Relaxed structures: F-43m GaSb(110) on Fm-3m Mg2Sn(111)

4 cells of GaSb(110) on 5 of Mg2Sn(111), with [1-10] along [1-21]; the film is strained by −2.5% and −4.5% in the plane and +2.2% along its normal. The learned potential PET-MAD placed the film on the substrate, for up to three pairs of terminations. DFT then relaxed up to 6 Å on each side of the interface, with the rest of the substrate held and the rest of the film rigid, and the same atoms of each slab alone.

The interface (44 Ga, 60 Mg, 44 Sb and 30 Sn atoms), relaxed in r2SCAN+rVV10:
178
Lattice="0 8.2516 0 -11.9102 -4.1258 0 0 0 60.48" pbc="T T F"
Mg -9.526 -0.001 7.294
Mg -4.762 -0.001 7.294
Mg -11.908 4.125 7.294
Mg -7.144 4.125 7.294
Mg -2.38 4.125 7.294
Sn -9.528 -2.752 7.944
Sn -7.146 1.374 7.944
Sn -2.382 1.374 7.944
Sn -4.764 5.5 7.944
Sn 0 5.5 7.944
Mg -11.907 -1.377 9.033
Mg -7.143 -1.377 9.033
Mg -9.525 2.749 9.033
Mg -4.761 2.749 9.033
Mg -2.379 6.875 9.033
Mg -9.525 -2.752 10.917
Mg -11.907 1.374 10.917
Mg -7.143 1.374 10.917
Mg -2.379 1.374 10.917
Mg -4.761 5.5 10.917
Sn -7.146 -1.375 11.922
Sn -9.528 2.75 11.922
Sn -4.764 2.751 11.922
Sn 0 2.751 11.922
Sn -2.382 6.876 11.922
Mg -9.528 0 12.895
Mg -4.764 0 12.895
Mg 0 0 12.895
Mg -7.146 4.126 12.895
Mg -2.382 4.126 12.895
Mg -7.146 -1.375 14.84
Mg -9.528 2.75 14.84
Mg -4.764 2.751 14.84
Mg 0 2.751 14.84
Mg -2.382 6.876 14.84
Sn -9.528 0 15.812
Sn -4.764 0 15.812
Sn 0 0 15.812
Sn -7.146 4.126 15.812
Sn -2.382 4.126 15.812
Mg -9.528 -2.751 16.785
Mg -7.146 1.375 16.785
Mg -2.382 1.375 16.785
Mg -4.764 5.501 16.785
Mg 0 5.501 16.785
Mg -9.528 0 18.73
Mg -4.764 0 18.73
Mg 0 0 18.73
Mg -7.146 4.126 18.73
Mg -2.382 4.126 18.73
Sn -9.528 -2.751 19.702
Sn -7.146 1.375 19.702
Sn -2.382 1.375 19.702
Sn -4.764 5.501 19.702
Sn 0 5.501 19.702
Mg -7.146 -1.375 20.675
Mg -9.528 2.75 20.675
Mg -4.764 2.751 20.675
Mg 0 2.751 20.675
Mg -2.382 6.876 20.675
Mg -9.528 -2.751 22.62
Mg -7.146 1.375 22.62
Mg -2.382 1.375 22.62
Mg -4.764 5.501 22.62
Mg 0 5.501 22.62
Sn -7.146 -1.375 23.592
Sn -9.528 2.75 23.592
Sn -4.764 2.751 23.592
Sn 0 2.75 23.592
Sn -2.382 6.876 23.592
Mg -7.149 4.122 24.468
Mg -2.414 4.127 24.531
Mg -9.545 0.001 24.607
Mg -4.742 -0.01 24.638
Mg -11.888 4.124 24.598
Mg -9.55 2.711 26.523
Mg -4.776 2.776 26.522
Mg -11.869 -1.362 26.569
Mg -7.125 -1.394 26.59
Mg -2.396 6.857 26.553
Sn -7.173 4.107 27.241
Sn -2.468 4.158 27.449
Sn -11.844 4.098 27.488
Sn -9.573 0.006 27.697
Sn -4.715 -0.072 27.807
Mg -2.253 1.407 28.135
Mg -7.062 1.487 28.292
Mg -9.472 -2.84 28.376
Mg -0.124 5.535 28.534
Mg -5.15 5.385 28.768
Ga -3.53 -0.083 30.559
Sb -7.661 -2.08 30.677
Ga -9.406 -0.095 30.674
Ga -3.56 4.112 30.677
Sb -1.868 6.114 30.73
Sb -1.983 2.062 30.794
Sb -7.855 1.984 30.868
Ga -9.208 4.127 31.18
Sb -4.972 -0.159 32.861
Sb -10.971 -0.107 32.877
Ga -0.669 1.99 33.042
Sb -4.962 4.058 32.975
Ga -0.616 6.106 33.004
Ga -6.593 -2.198 33.103
Ga -6.472 1.957 33.088
Sb -10.98 4.073 33.068
Ga -9.598 -0.077 35.157
Ga -3.613 -0.126 35.158
Sb -7.979 1.949 35.227
Sb -2.069 1.96 35.245
Ga -9.516 4.027 35.249
Ga -3.594 4.044 35.214
Sb -2.015 6.09 35.224
Sb -8.022 -2.125 35.263
Ga -6.565 -2.158 37.427
Sb -10.967 -0.096 37.426
Sb -5.011 -0.096 37.426
Ga -6.565 1.968 37.427
Ga -0.61 1.968 37.427
Sb -10.967 4.03 37.426
Sb -5.011 4.03 37.426
Ga -0.61 6.093 37.427
Sb -7.989 -2.159 39.633
Ga -9.542 -0.095 39.633
Ga -3.587 -0.095 39.633
Sb -7.989 1.967 39.633
Sb -2.034 1.967 39.633
Ga -9.542 4.031 39.633
Ga -3.587 4.031 39.633
Sb -2.034 6.093 39.633
Ga -6.565 -2.158 41.84
Sb -10.967 -0.096 41.84
Sb -5.011 -0.096 41.84
Ga -6.565 1.968 41.84
Ga -0.61 1.968 41.84
Sb -10.967 4.03 41.84
Sb -5.011 4.03 41.84
Ga -0.61 6.093 41.84
Sb -7.989 -2.159 44.046
Ga -9.542 -0.095 44.046
Ga -3.587 -0.095 44.046
Sb -7.989 1.967 44.046
Sb -2.034 1.967 44.046
Ga -9.542 4.031 44.046
Ga -3.587 4.031 44.046
Sb -2.034 6.093 44.046
Ga -6.565 -2.158 46.253
Sb -10.967 -0.096 46.253
Sb -5.011 -0.096 46.253
Ga -6.565 1.968 46.253
Ga -0.61 1.968 46.253
Sb -10.967 4.03 46.253
Sb -5.011 4.03 46.253
Ga -0.61 6.093 46.253
Ga -9.528 -0.091 48.434
Ga -3.573 -0.091 48.434
Ga -9.528 4.035 48.434
Ga -3.573 4.035 48.434
Sb -7.965 -2.154 48.486
Sb -7.965 1.972 48.486
Sb -2.01 1.972 48.486
Sb -2.01 6.098 48.486
Sb -10.978 -0.084 50.614
Sb -5.023 -0.084 50.614
Sb -10.978 4.042 50.614
Sb -5.023 4.042 50.614
Ga -6.602 -2.146 50.781
Ga -6.602 1.98 50.781
Ga -0.647 1.98 50.781
Ga -0.647 6.105 50.781
Ga -9.066 -0.094 52.365
Ga -3.111 -0.094 52.365
Ga -9.066 4.032 52.365
Ga -3.111 4.032 52.365
Sb -7.753 -2.157 53.184
Sb -7.753 1.969 53.184
Sb -1.798 1.969 53.184
Sb -1.798 6.095 53.184

The strained slab of F-43m GaSb(110) alone (44 Ga and 44 Sb atoms), relaxed in r2SCAN+rVV10:
88
Lattice="0 8.2516 0 -11.9102 -4.1258 0 0 0 35.84" pbc="T T F"
Sb -7.712 -2.171 6.559
Sb -7.713 1.955 6.559
Sb -1.757 1.956 6.559
Sb -1.757 6.081 6.56
Ga -9.033 -0.108 7.382
Ga -3.077 -0.108 7.382
Ga -9.033 4.018 7.381
Ga -3.078 4.018 7.382
Ga -6.571 -2.168 8.973
Ga -6.571 1.958 8.973
Ga -0.616 1.958 8.973
Ga -0.616 6.084 8.973
Sb -10.945 -0.105 9.141
Sb -4.989 -0.105 9.141
Sb -10.945 4.021 9.141
Sb -4.99 4.021 9.141
Sb -7.929 -2.169 11.262
Ga -9.492 -0.107 11.331
Ga -3.537 -0.106 11.331
Sb -7.929 1.956 11.262
Sb -1.974 1.956 11.262
Ga -9.492 4.019 11.331
Ga -3.537 4.019 11.331
Sb -1.974 6.082 11.262
Ga -6.533 -2.171 13.507
Sb -10.935 -0.109 13.506
Sb -4.98 -0.109 13.506
Ga -6.533 1.955 13.507
Ga -0.578 1.954 13.507
Sb -10.935 4.016 13.506
Sb -4.98 4.016 13.506
Ga -0.578 6.08 13.507
Sb -7.957 -2.172 15.713
Ga -9.511 -0.108 15.713
Ga -3.555 -0.108 15.713
Sb -7.957 1.953 15.713
Sb -2.002 1.953 15.713
Ga -9.511 4.017 15.713
Ga -3.555 4.017 15.713
Sb -2.002 6.079 15.713
Ga -6.533 -2.171 17.92
Sb -10.935 -0.109 17.92
Sb -4.98 -0.109 17.92
Ga -6.533 1.955 17.92
Ga -0.578 1.954 17.92
Sb -10.935 4.016 17.92
Sb -4.98 4.016 17.92
Ga -0.578 6.08 17.92
Sb -7.957 -2.172 20.126
Ga -9.511 -0.108 20.127
Ga -3.555 -0.108 20.127
Sb -7.957 1.953 20.126
Sb -2.002 1.953 20.126
Ga -9.511 4.017 20.127
Ga -3.555 4.017 20.127
Sb -2.002 6.079 20.126
Ga -6.533 -2.171 22.333
Sb -10.935 -0.109 22.333
Sb -4.98 -0.109 22.333
Ga -6.533 1.955 22.333
Ga -0.578 1.954 22.333
Sb -10.935 4.016 22.333
Sb -4.98 4.016 22.333
Ga -0.578 6.08 22.333
Ga -9.496 -0.104 24.514
Ga -3.541 -0.104 24.514
Ga -9.496 4.022 24.514
Ga -3.541 4.022 24.514
Sb -7.934 -2.167 24.566
Sb -7.934 1.959 24.566
Sb -1.978 1.959 24.566
Sb -1.978 6.085 24.566
Sb -10.946 -0.097 26.694
Sb -4.991 -0.097 26.694
Sb -10.946 4.029 26.694
Sb -4.991 4.028 26.694
Ga -6.57 -2.159 26.861
Ga -6.57 1.966 26.861
Ga -0.615 1.966 26.861
Ga -0.615 6.092 26.861
Ga -9.035 -0.107 28.445
Ga -3.079 -0.107 28.445
Ga -9.035 4.019 28.445
Ga -3.079 4.019 28.445
Sb -7.721 -2.17 29.264
Sb -7.721 1.956 29.264
Sb -1.766 1.956 29.264
Sb -1.766 6.082 29.264
